Relaxed point defects in HfGe (P63/mmc)

Each is one defect in a periodic cell, named by the atoms that it adds and removes. Nearby atoms may have rearranged, and its site needn't be the most stable one. Unless it was free, the lattice is the bulk crystal's, which may come from another functional.

Ga in place of one Hf atom (GaGe28Hf27), relaxed in r2SCAN:
56
Lattice="7.5942 6.5767 0 1.8985 -9.8651 0 0 0 -12.9858" pbc="T T T"
Ge 1.897 -9.814 -12.932
Ge 3.753 -6.603 -12.932
Ge 7.639 -0.025 -12.932
Hf 3.807 -4.372 -11.437
Hf 7.59 -4.402 -11.436
Hf 1.905 -1.111 -11.437
Hf 5.68 -1.094 -11.437
Hf 3.814 2.197 -11.436
Hf 7.581 2.205 -11.436
Ga 1.899 -7.673 -11.125
Ge 5.694 -5.484 -9.75
Ge 1.9 -5.365 -9.737
Ge 3.797 -2.192 -9.74
Ge 7.493 -2.249 -9.737
Ge 1.998 1.037 -9.737
Ge 5.699 1.097 -9.75
Ge 7.592 4.387 -9.75
Hf 1.899 -7.673 -8.156
Hf 3.808 -4.392 -8.065
Hf 7.601 -4.387 -8.064
Hf 1.887 -1.101 -8.065
Hf 5.697 -1.083 -8.065
Hf 3.796 2.199 -8.064
Hf 7.589 2.188 -8.064
Ge 1.898 -9.845 -6.506
Ge 3.78 -6.587 -6.506
Ge 1.9 -3.293 -6.495
Ge 5.699 -3.285 -6.495
Ge 3.792 0.001 -6.495
Ge 7.612 -0.01 -6.506
Ge 5.696 3.288 -6.49
Hf 1.899 -5.483 -4.921
Hf 5.685 -5.484 -4.929
Hf 3.797 -2.192 -4.93
Hf 7.596 -2.191 -4.921
Hf 1.897 1.097 -4.921
Hf 5.704 1.089 -4.929
Hf 7.596 4.395 -4.929
Ge 3.794 -4.382 -3.253
Ge 1.903 -1.095 -3.253
Ge 5.695 -1.101 -3.253
Ge 1.899 -7.673 -3.249
Ge 7.576 -4.391 -3.246
Ge 3.812 2.18 -3.246
Ge 7.597 2.211 -3.246
Hf 1.9 -5.486 -1.577
Hf 5.674 -5.488 -1.572
Hf 3.797 -2.192 -1.58
Hf 7.598 -2.188 -1.577
Hf 1.893 1.098 -1.577
Hf 5.712 1.081 -1.572
Hf 7.599 4.407 -1.572
Ge 1.899 -3.299 -0.015
Ge 5.704 -3.283 -0.015
Ge 3.788 0.005 -0.015
Ge 5.696 3.288 -0.034

Ga in place of one Ge atom (GaGe27Hf28), relaxed in r2SCAN:
56
Lattice="7.5942 6.5767 0 1.8985 -9.8651 0 0 0 -12.9858" pbc="T T T"
Ge 3.8 -6.575 -12.98
Ge 1.902 -3.282 -12.983
Ge 5.698 -3.288 -12.983
Ge 0.005 0.004 -12.98
Ge 3.805 0.001 -12.983
Ge 7.599 0.001 -12.98
Ge 5.7 3.291 -12.984
Hf 1.903 -7.67 -11.409
Hf 3.799 -4.383 -11.407
Hf 7.599 -4.385 -11.409
Hf 1.904 -1.091 -11.406
Hf 5.702 -1.096 -11.406
Hf 3.804 2.197 -11.409
Hf 7.596 2.196 -11.409
Ge 1.902 -5.476 -9.738
Ge 5.701 -5.477 -9.738
Ge 3.801 -2.19 -9.738
Ge 7.599 -2.192 -9.738
Ge 1.905 1.1 -9.738
Ge 5.698 1.098 -9.738
Ge 7.6 4.386 -9.738
Hf 1.903 -7.67 -8.067
Hf 3.799 -4.383 -8.069
Hf 7.599 -4.385 -8.066
Hf 1.904 -1.09 -8.069
Hf 5.702 -1.096 -8.069
Hf 3.804 2.197 -8.066
Hf 7.596 2.196 -8.066
Ge 3.8 -6.574 -6.495
Ge 1.902 -3.282 -6.493
Ge 5.698 -3.288 -6.493
Ge 0.005 0.004 -6.496
Ge 3.805 0.001 -6.493
Ge 7.599 0.001 -6.495
Ge 5.7 3.291 -6.491
Hf 1.903 -5.454 -4.941
Hf 5.695 -5.486 -4.918
Hf 3.801 -2.19 -4.915
Hf 7.578 -2.201 -4.941
Hf 1.923 1.086 -4.941
Hf 5.709 1.099 -4.918
Hf 7.594 4.395 -4.918
Ga 1.903 -7.67 -3.245
Ge 3.791 -4.39 -3.245
Ge 7.599 -4.374 -3.245
Ge 1.901 -1.081 -3.245
Ge 5.712 -1.099 -3.245
Ge 3.794 2.192 -3.245
Ge 7.605 2.19 -3.245
Hf 5.695 -5.486 -1.571
Hf 3.801 -2.19 -1.575
Hf 5.709 1.098 -1.572
Hf 7.594 4.395 -1.571
Hf 1.903 -5.454 -1.549
Hf 7.578 -2.201 -1.549
Hf 1.923 1.086 -1.549
